Relaxed structures: Fm-3m Ag(111) on Pnma Ca2Si(100)

6 cells of Ag(111) on 1 of Ca2Si(100), with [1-21] along [010]; the film is strained by +3.9% and −3.8% in the plane and +0.1% along its normal. The learned potential PET-MAD placed the film on the substrate, for up to three pairs of terminations. DFT then relaxed up to 6 Å on each side of the interface, with the rest of the substrate held and the rest of the film rigid, and the same atoms of each slab alone.

The interface (Ag30Ca24Si12), relaxed in r2SCAN+rVV10:
66
Lattice="4.809 0 0 0 8.9982 0 0 0 46.08" pbc="T T F"
Ca 1.2 7.293 6.656
Ca 1.195 3.648 7.129
Si 3.605 5.552 7.772
Si 1.201 0.95 8.187
Ca 3.607 8.471 8.825
Ca 3.609 2.896 9.711
Ca 1.206 6.114 10.073
Ca 1.202 0.677 11.151
Si 3.607 8.062 11.811
Si 1.202 3.563 11.858
Ca 3.607 5.175 12.56
Ca 3.607 1.607 13.586
Ca 1.202 7.391 13.877
Ca 1.202 3.823 14.904
Si 3.607 5.436 15.606
Si 1.202 0.936 15.653
Ca 3.607 8.322 16.355
Ca 3.607 2.892 17.381
Ca 1.202 6.106 17.672
Ca 1.202 0.676 18.698
Si 1.202 3.563 19.448
Si 3.607 8.062 19.4
Ca 3.607 5.175 20.15
Ca 3.607 1.607 21.176
Ca 1.202 7.391 21.467
Ca 1.202 3.823 22.493
Si 1.206 0.939 23.204
Si 3.607 5.436 23.195
Ca 3.611 8.335 23.916
Ca 3.614 2.932 24.986
Ca 1.206 6.081 25.195
Ca 1.216 0.814 26.213
Si 3.62 8.163 26.945
Si 1.21 3.585 27.015
Ca 3.611 5.28 27.701
Ag 1.215 7.57 27.938
Ca 3.648 1.779 28.843
Ag 1.243 3.384 29.757
Ag 3.644 7.701 29.806
Ag 1.253 0.253 30.16
Ag 1.245 6.178 30.259
Ag 3.652 4.693 30.442
Ag 4.26 0.273 32.349
Ag 1.896 1.797 32.334
Ag 4.309 3.146 32.514
Ag 1.833 4.704 32.538
Ag 4.275 6.352 32.519
Ag 1.896 7.798 32.486
Ag 1.232 0.253 34.827
Ag 3.637 1.753 34.827
Ag 1.232 3.252 34.827
Ag 3.637 4.752 34.827
Ag 1.232 6.252 34.827
Ag 3.637 7.752 34.827
Ag 2.934 0.255 37.165
Ag 0.529 1.754 37.165
Ag 2.934 3.254 37.165
Ag 0.529 4.754 37.165
Ag 2.934 6.253 37.165
Ag 0.529 7.753 37.165
Ag 4.622 0.254 39.524
Ag 2.217 1.754 39.524
Ag 4.622 3.254 39.524
Ag 2.217 4.753 39.524
Ag 4.622 6.253 39.524
Ag 2.217 7.753 39.524

The strained slab of Fm-3m Ag(111) alone (Ag30), relaxed in r2SCAN+rVV10:
30
Lattice="4.809 0 0 0 8.9982 0 0 0 22.4" pbc="T T F"
Ag 2.613 0.27 6.5
Ag 0.208 1.768 6.504
Ag 2.613 3.269 6.504
Ag 0.209 4.77 6.502
Ag 2.613 6.268 6.502
Ag 0.209 7.768 6.502
Ag 4.311 0.268 8.861
Ag 1.907 1.767 8.861
Ag 4.311 3.271 8.86
Ag 1.906 4.767 8.861
Ag 4.31 6.269 8.861
Ag 1.907 7.768 8.86
Ag 1.213 0.269 11.202
Ag 3.618 1.769 11.202
Ag 1.213 3.269 11.202
Ag 3.618 4.768 11.202
Ag 1.213 6.268 11.202
Ag 3.618 7.768 11.202
Ag 2.915 0.271 13.54
Ag 0.51 1.77 13.54
Ag 2.915 3.27 13.54
Ag 0.51 4.77 13.54
Ag 2.915 6.27 13.54
Ag 0.51 7.769 13.54
Ag 4.602 0.27 15.9
Ag 2.198 1.77 15.9
Ag 4.602 3.27 15.9
Ag 2.198 4.769 15.9
Ag 4.602 6.269 15.9
Ag 2.198 7.769 15.9
